Relaxed crystal structures

TiNiAs (Pnma), relaxed in r2SCAN+rVV10:
{"group": "Pnma", "cell": {"a": 6.189, "b": 3.69, "c": 7.078}, "sites": [["Ti", "4c", 0.025, 0.25, 0.1778], ["Ni", "4c", 0.148, 0.25, 0.5645], ["As", "4c", 0.2677, 0.25, 0.8785]]}

TiRhAs (Pnma), relaxed in r2SCAN+rVV10:
{"group": "Pnma", "cell": {"a": 6.336, "b": 3.801, "c": 7.378}, "sites": [["Ti", "4c", 0.0319, 0.25, 0.1822], ["Rh", "4c", 0.143, 0.25, 0.5644], ["As", "4c", 0.2485, 0.25, 0.8783]]}

ZrAs2 (Pnma), relaxed in r2SCAN+rVV10:
{"group": "Pnma", "cell": {"a": 6.811, "b": 3.701, "c": 9.059}, "sites": [["Zr", "4c", 0.2259, 0.25, 0.1617], ["As", "4c", 0.084, 0.25, 0.8522], ["As", "4c", 0.1181, 0.25, 0.4578]]}

NbCoAs (Pnma), relaxed in r2SCAN+rVV10:
{"group": "Pnma", "cell": {"a": 6.282, "b": 3.708, "c": 7.112}, "sites": [["Nb", "4c", 0.0197, 0.25, 0.1717], ["Co", "4c", 0.1465, 0.25, 0.5659], ["As", "4c", 0.2801, 0.25, 0.8795]]}

HfCoAs (Pnma), relaxed in r2SCAN+rVV10:
{"group": "Pnma", "cell": {"a": 6.404, "b": 3.782, "c": 7.167}, "sites": [["Hf", "4c", 0.0193, 0.25, 0.1873], ["Co", "4c", 0.1381, 0.25, 0.5636], ["As", "4c", 0.2684, 0.25, 0.8848]]}

HfAs2 (Pnma), relaxed in r2SCAN+rVV10:
{"group": "Pnma", "cell": {"a": 6.772, "b": 3.677, "c": 8.94}, "sites": [["Hf", "4c", 0.2273, 0.25, 0.1623], ["As", "4c", 0.081, 0.25, 0.8529], ["As", "4c", 0.1188, 0.25, 0.4577]]}

TaNiAs (Pnma), relaxed in r2SCAN+rVV10:
{"group": "Pnma", "cell": {"a": 6.274, "b": 3.657, "c": 7.262}, "sites": [["Ta", "4c", 0.0151, 0.25, 0.1617], ["Ni", "4c", 0.1653, 0.25, 0.5785], ["As", "4c", 0.2937, 0.25, 0.8816]]}
